Relaxed structures: P42/mnm MgF2(110) on Pnma YCuS2(100)

5 cells of MgF2(110) on 4 of YCuS2(100), with [1-11] along [011]; the film is strained by +3.0% and −3.2% in the plane and +0.6% along its normal. The learned potential PET-MAD placed the film on the substrate, for up to three pairs of terminations. DFT then relaxed up to 6 Å on each side of the interface, with the rest of the substrate held and the rest of the film rigid, and the same atoms of each slab alone.

The interface (24 Cu, 120 F, 60 Mg, 48 S and 24 Y atoms), relaxed in r2SCAN+rVV10:
276
Lattice="3.9301 6.2292 0 -11.7902 6.2292 0 0 0 53.76" pbc="T T F"
S -8.839 4.713 7.211
S -4.909 4.713 7.211
S -0.979 4.713 7.211
S 2.951 4.713 7.211
Y -10.805 6.043 8.267
Y -6.875 6.043 8.267
Y -2.945 6.043 8.267
Y 0.985 6.043 8.267
Cu -4.9 3.857 9.315
Cu -0.97 3.857 9.315
Cu -8.83 10.087 9.315
Cu -4.9 10.087 9.315
S -0.983 1.51 9.418
S -8.843 7.739 9.418
S -4.913 7.739 9.418
S -0.983 7.739 9.418
Cu -2.947 2.311 10.542
Cu 0.983 2.311 10.542
S -6.875 4.642 10.528
S -2.945 4.642 10.528
S 0.985 4.642 10.528
Cu -6.877 8.54 10.542
Cu -2.947 8.54 10.542
S -6.875 10.871 10.528
Y -8.842 6.207 11.751
Y -4.912 6.207 11.751
Y -0.982 6.207 11.751
Y 2.948 6.207 11.751
S -10.808 7.721 12.684
S -6.878 7.72 12.684
S -2.948 7.72 12.684
S 0.982 7.72 12.684
S -4.913 4.606 13.915
S -0.983 4.606 13.915
S -8.843 10.835 13.915
S -4.913 10.835 13.915
Y -2.948 3.086 14.855
Y 0.982 3.086 14.855
Y -6.878 9.316 14.855
Y -2.948 9.316 14.855
Cu -8.843 5.463 16.031
Cu -4.913 5.463 16.031
Cu -0.982 5.463 16.031
Cu 2.948 5.463 16.031
S -0.983 1.57 16.135
S -8.843 7.799 16.135
S -4.913 7.799 16.135
S -0.982 7.799 16.135
S -6.878 4.659 17.163
S -2.948 4.659 17.163
S 0.983 4.659 17.163
S -6.878 10.888 17.163
Cu -10.808 6.995 17.267
Cu -6.878 6.995 17.267
Cu -2.948 6.995 17.267
Cu 0.983 6.995 17.267
Y -4.913 3.143 18.442
Y -0.982 3.143 18.442
Y -8.843 9.372 18.442
Y -4.913 9.372 18.442
S -2.948 1.623 19.383
S 0.983 1.623 19.383
S -6.878 7.852 19.383
S -2.948 7.852 19.383
S -8.843 4.738 20.613
S -4.913 4.738 20.613
S -0.983 4.738 20.613
S 2.948 4.738 20.613
Y 0.966 6.25 21.535
Y -2.936 6.257 21.542
Y -10.786 6.253 21.559
Y -6.897 6.258 21.557
S -0.998 1.615 22.645
Cu -4.922 3.903 22.748
S -4.896 7.853 22.679
Cu -8.778 10.078 22.72
Cu -0.991 3.964 22.75
Cu -4.903 10.203 22.761
S -8.812 7.756 22.948
S -0.986 7.811 22.868
Cu 0.942 2.37 23.83
Cu -2.901 2.431 23.869
S -2.919 4.749 23.885
S 0.926 4.705 23.892
Cu -6.816 8.682 23.865
S -6.835 10.997 23.899
S -6.941 4.725 23.953
Cu -2.984 8.608 23.989
Y 2.904 6.33 24.83
Y -4.954 6.345 24.851
Y -0.907 6.42 25.249
Y -8.695 6.547 25.543
S 0.781 1.496 25.92
S -2.759 1.693 26.017
S -3.101 7.597 26.047
S -6.575 8.063 26.04
F -7.682 5.256 27.419
F 1.205 4.053 27.518
F -0.683 6.215 27.507
F -5.494 2.988 27.631
F -8.921 7.562 27.646
Mg -6.718 3.97 28.635
F -5.047 5.231 28.649
Mg -1.643 2.023 28.738
F -1.383 3.971 28.675
F 2.025 6.303 28.75
Mg -9.907 8.905 28.654
F -4.464 9.051 28.682
F -8.2 10.081 28.69
F -6.06 11.454 28.711
Mg 0.324 5.131 28.782
Mg -1.222 7.698 28.754
Mg -6.371 9.464 28.771
F 0.241 1.498 28.859
Mg -3.247 4.508 28.935
F -2.856 6.468 28.892
Mg -4.673 7.125 28.859
Mg -7.905 12.018 28.939
F -3.472 2.556 29.01
Mg -8.262 6.396 28.956
F -6.586 7.524 29.005
F 1.127 3.889 30.099
F -7.477 5.086 30.106
F -0.428 6.405 30.086
F -9.131 7.683 30.14
F -2.093 8.916 30.095
F -1.582 2.048 30.788
F -3.199 4.549 30.844
F -4.703 7.057 30.821
F -6.318 9.553 30.776
F -7.896 11.997 30.842
Mg -0.828 0.811 32.115
F 0.816 1.946 32.135
F -4.044 2.148 32.086
Mg -2.393 3.28 32.103
Mg 1.136 3.91 32.08
F -0.756 4.443 32.092
F -5.608 4.644 32.103
Mg -7.496 5.152 32.104
F -9.388 5.686 32.084
Mg -3.959 5.798 32.138
F 1.463 5.881 32.094
Mg -0.427 6.411 32.08
F -2.314 6.932 32.112
F -7.185 7.125 32.076
Mg -9.084 7.663 32.105
Mg -5.543 8.283 32.097
Mg -2.011 8.9 32.073
F -3.905 9.428 32.133
F -8.754 9.625 32.113
Mg -7.106 10.761 32.128
F -1.612 2.046 33.409
F -3.184 4.538 33.409
F -4.756 7.029 33.409
F -6.328 9.521 33.409
F -7.9 12.013 33.409
F 1.141 3.917 34.084
F -7.505 5.163 34.084
F -0.431 6.408 34.084
F -9.077 7.654 34.084
F -2.003 8.9 34.084
F 0.282 1.524 35.378
Mg -1.611 2.049 35.378
F -3.503 2.575 35.381
Mg -6.719 3.916 35.378
F -1.29 4.015 35.378
Mg -3.183 4.541 35.378
F -5.075 5.066 35.381
Mg 0.355 5.162 35.378
F -9.937 5.261 35.378
F 1.999 6.312 35.381
Mg -8.291 6.408 35.378
F -2.862 6.507 35.378
Mg -4.755 7.033 35.378
F -6.647 7.558 35.381
Mg -1.217 7.654 35.378
Mg -9.863 8.9 35.378
F -4.434 8.999 35.378
Mg -6.327 9.524 35.378
F -8.219 10.05 35.381
Mg -7.899 12.016 35.378
F 1.139 3.915 36.673
F -7.507 5.16 36.673
F -0.432 6.406 36.673
F -9.079 7.652 36.673
F -2.005 8.898 36.673
F -1.61 2.048 37.348
F -3.182 4.54 37.348
F -4.754 7.031 37.348
F -6.326 9.523 37.348
F -7.898 12.015 37.348
Mg -0.824 0.802 38.642
F 0.82 1.951 38.645
F -4.041 2.147 38.642
Mg -2.396 3.293 38.642
Mg 1.14 3.918 38.642
F -0.752 4.443 38.645
F -5.613 4.638 38.642
Mg -7.506 5.164 38.642
F -9.398 5.689 38.645
Mg -3.968 5.785 38.642
F 1.461 5.884 38.642
Mg -0.432 6.41 38.642
F -2.324 6.935 38.645
F -7.185 7.13 38.642
Mg -9.078 7.656 38.642
Mg -5.54 8.277 38.642
Mg -2.004 8.901 38.642
F -3.896 9.427 38.645
F -8.757 9.622 38.642
Mg -7.112 10.768 38.642
F -1.612 2.046 39.936
F -3.184 4.538 39.936
F -4.756 7.029 39.936
F -6.328 9.521 39.936
F -7.9 12.013 39.936
F 1.141 3.917 40.611
F -7.505 5.163 40.611
F -0.431 6.408 40.611
F -9.077 7.654 40.611
F -2.003 8.9 40.611
F 0.288 1.527 41.928
F -3.504 2.568 41.929
Mg -6.718 3.917 41.88
F -1.284 4.019 41.928
F -5.076 5.059 41.929
Mg 0.356 5.162 41.88
F -9.93 5.265 41.928
F 1.998 6.305 41.929
Mg -8.29 6.408 41.88
F -2.856 6.511 41.928
F -6.648 7.551 41.929
Mg -1.216 7.654 41.88
Mg -9.862 8.9 41.88
F -4.428 9.002 41.928
F -8.22 10.043 41.929
Mg -1.609 2.048 41.959
Mg -3.182 4.539 41.959
Mg -4.753 7.031 41.959
Mg -6.326 9.523 41.959
Mg -7.898 12.014 41.959
F 1.138 3.914 43.189
F -7.508 5.16 43.189
F -0.434 6.405 43.189
F -9.08 7.651 43.189
F -2.006 8.897 43.189
F -1.61 2.05 43.94
F -3.182 4.541 43.94
F -4.754 7.033 43.94
F -6.326 9.524 43.94
F -7.898 12.016 43.94
Mg 1.141 3.916 45.101
Mg -7.505 5.162 45.101
Mg -0.431 6.408 45.101
Mg -9.078 7.653 45.101
Mg -2.003 8.899 45.101
Mg -0.825 0.803 45.349
F 0.875 1.985 45.315
Mg -2.397 3.295 45.349
F -0.697 4.476 45.315
F -5.665 4.601 45.316
F -9.343 5.722 45.315
Mg -3.969 5.786 45.349
F 1.409 5.847 45.316
F -2.269 6.968 45.315
F -7.237 7.093 45.316
Mg -5.541 8.278 45.349
F -0.163 8.339 45.316
F -3.841 9.46 45.315
F -8.809 9.585 45.316
Mg -7.113 10.77 45.349
F -1.612 2.049 46.525
F -3.184 4.54 46.525
F -4.756 7.032 46.525
F -6.328 9.524 46.525
F -7.9 12.015 46.525

The strained slab of P42/mnm MgF2(110) alone (120 F and 60 Mg atoms), relaxed in r2SCAN+rVV10:
180
Lattice="3.9301 6.2292 0 -11.7902 6.2292 0 0 0 33.6" pbc="T T F"
F 1.14 3.912 7.29
F -7.506 5.157 7.29
F -0.432 6.403 7.29
F -9.078 7.649 7.29
F -2.004 8.895 7.29
Mg -6.72 3.911 8.45
Mg 0.354 5.157 8.45
Mg -8.292 6.403 8.45
Mg -1.218 7.649 8.45
Mg -9.864 8.895 8.45
F 0.228 1.482 8.503
F -3.449 2.603 8.504
F -1.344 3.973 8.504
F -5.021 5.095 8.504
F 2.053 6.341 8.504
F -2.916 6.465 8.504
F -6.593 7.587 8.504
F -4.488 8.957 8.503
F -8.165 10.078 8.504
F -6.06 11.448 8.504
Mg -1.611 2.043 8.701
Mg -3.183 4.534 8.701
Mg -4.755 7.026 8.701
Mg -6.327 9.518 8.701
Mg -7.899 12.009 8.701
F 1.141 3.912 9.873
F -7.505 5.157 9.873
F -0.432 6.403 9.873
F -9.078 7.649 9.873
F -2.003 8.895 9.873
F -1.61 2.042 10.62
F -3.182 4.534 10.62
F -4.754 7.026 10.62
F -6.326 9.517 10.62
F -7.898 12.009 10.62
Mg -0.824 0.797 11.927
F 0.816 1.941 11.89
F -4.037 2.145 11.888
Mg -2.396 3.288 11.927
Mg 1.141 3.912 11.85
F -0.755 4.432 11.89
F -5.608 4.637 11.888
Mg -7.505 5.157 11.85
F -9.402 5.678 11.89
Mg -3.968 5.78 11.927
F 1.466 5.883 11.888
Mg -0.431 6.403 11.85
F -2.328 6.924 11.89
F -7.18 7.128 11.888
Mg -9.077 7.649 11.85
Mg -5.54 8.272 11.927
Mg -2.003 8.895 11.85
F -3.899 9.416 11.89
F -8.753 9.62 11.888
Mg -7.112 10.763 11.927
F -1.611 2.042 13.199
F -3.183 4.534 13.199
F -4.755 7.025 13.199
F -6.327 9.517 13.199
F -7.899 12.009 13.199
F 1.142 3.913 13.874
F -7.504 5.159 13.874
F -0.43 6.404 13.874
F -9.076 7.65 13.874
F -2.002 8.896 13.874
F 0.283 1.52 15.168
Mg -1.61 2.045 15.168
F -3.502 2.571 15.171
Mg -6.718 3.912 15.168
F -1.289 4.011 15.168
Mg -3.182 4.537 15.168
F -5.074 5.062 15.171
Mg 0.356 5.158 15.168
F -9.935 5.257 15.168
F 2 6.308 15.171
Mg -8.29 6.404 15.168
F -2.861 6.503 15.168
Mg -4.754 7.029 15.168
F -6.646 7.554 15.171
Mg -1.216 7.65 15.168
Mg -9.862 8.896 15.168
F -4.433 8.995 15.168
Mg -6.326 9.52 15.168
F -8.218 10.045 15.171
Mg -7.898 12.012 15.168
F 1.141 3.911 16.463
F -7.506 5.157 16.463
F -0.432 6.402 16.463
F -9.078 7.648 16.463
F -2.004 8.894 16.463
F -1.609 2.044 17.138
F -3.181 4.536 17.138
F -4.753 7.027 17.138
F -6.325 9.519 17.138
F -7.897 12.011 17.138
Mg -0.823 0.798 18.432
F 0.821 1.947 18.435
F -4.04 2.143 18.432
Mg -2.395 3.289 18.432
Mg 1.141 3.914 18.432
F -0.751 4.439 18.435
F -5.612 4.634 18.432
Mg -7.505 5.16 18.432
F -9.397 5.685 18.435
Mg -3.967 5.781 18.432
F 1.462 5.88 18.432
Mg -0.431 6.406 18.432
F -2.323 6.931 18.435
F -7.184 7.126 18.432
Mg -9.077 7.652 18.432
Mg -5.539 8.273 18.432
Mg -2.003 8.897 18.432
F -3.895 9.422 18.435
F -8.756 9.618 18.432
Mg -7.111 10.764 18.432
F -1.611 2.042 19.727
F -3.183 4.534 19.727
F -4.755 7.025 19.727
F -6.327 9.517 19.727
F -7.899 12.009 19.727
F 1.142 3.913 20.401
F -7.504 5.159 20.401
F -0.43 6.404 20.401
F -9.076 7.65 20.401
F -2.002 8.896 20.401
F 0.289 1.523 21.718
Mg -1.608 2.044 21.749
F -3.503 2.564 21.719
Mg -6.717 3.913 21.669
F -1.283 4.015 21.718
Mg -3.18 4.535 21.749
F -5.075 5.055 21.719
Mg 0.357 5.159 21.669
F -9.929 5.261 21.718
F 1.999 6.301 21.719
Mg -8.289 6.404 21.669
F -2.855 6.506 21.718
Mg -4.752 7.027 21.749
F -6.647 7.547 21.719
Mg -1.215 7.65 21.669
Mg -9.861 8.896 21.669
F -4.427 8.998 21.718
Mg -6.325 9.519 21.749
F -8.22 10.039 21.719
Mg -7.897 12.01 21.749
F 1.139 3.91 22.979
F -7.507 5.156 22.979
F -0.433 6.401 22.979
F -9.079 7.647 22.979
F -2.005 8.893 22.979
F -1.609 2.046 23.729
F -3.181 4.537 23.729
F -4.753 7.029 23.729
F -6.325 9.521 23.729
F -7.897 12.012 23.729
Mg 1.142 3.912 24.891
Mg -7.504 5.158 24.891
Mg -0.43 6.404 24.891
Mg -9.076 7.649 24.891
Mg -2.002 8.895 24.891
Mg -0.824 0.799 25.139
F 0.876 1.981 25.105
Mg -2.396 3.291 25.139
F -0.696 4.472 25.105
F -5.664 4.597 25.106
F -9.342 5.718 25.105
Mg -3.968 5.782 25.139
F 1.41 5.843 25.106
F -2.268 6.964 25.105
F -7.236 7.089 25.106
Mg -5.54 8.274 25.139
F -0.162 8.335 25.106
F -3.84 9.456 25.105
F -8.808 9.581 25.106
Mg -7.112 10.766 25.139
F -1.611 2.045 26.314
F -3.183 4.536 26.314
F -4.755 7.028 26.314
F -6.327 9.52 26.314
F -7.899 12.011 26.314
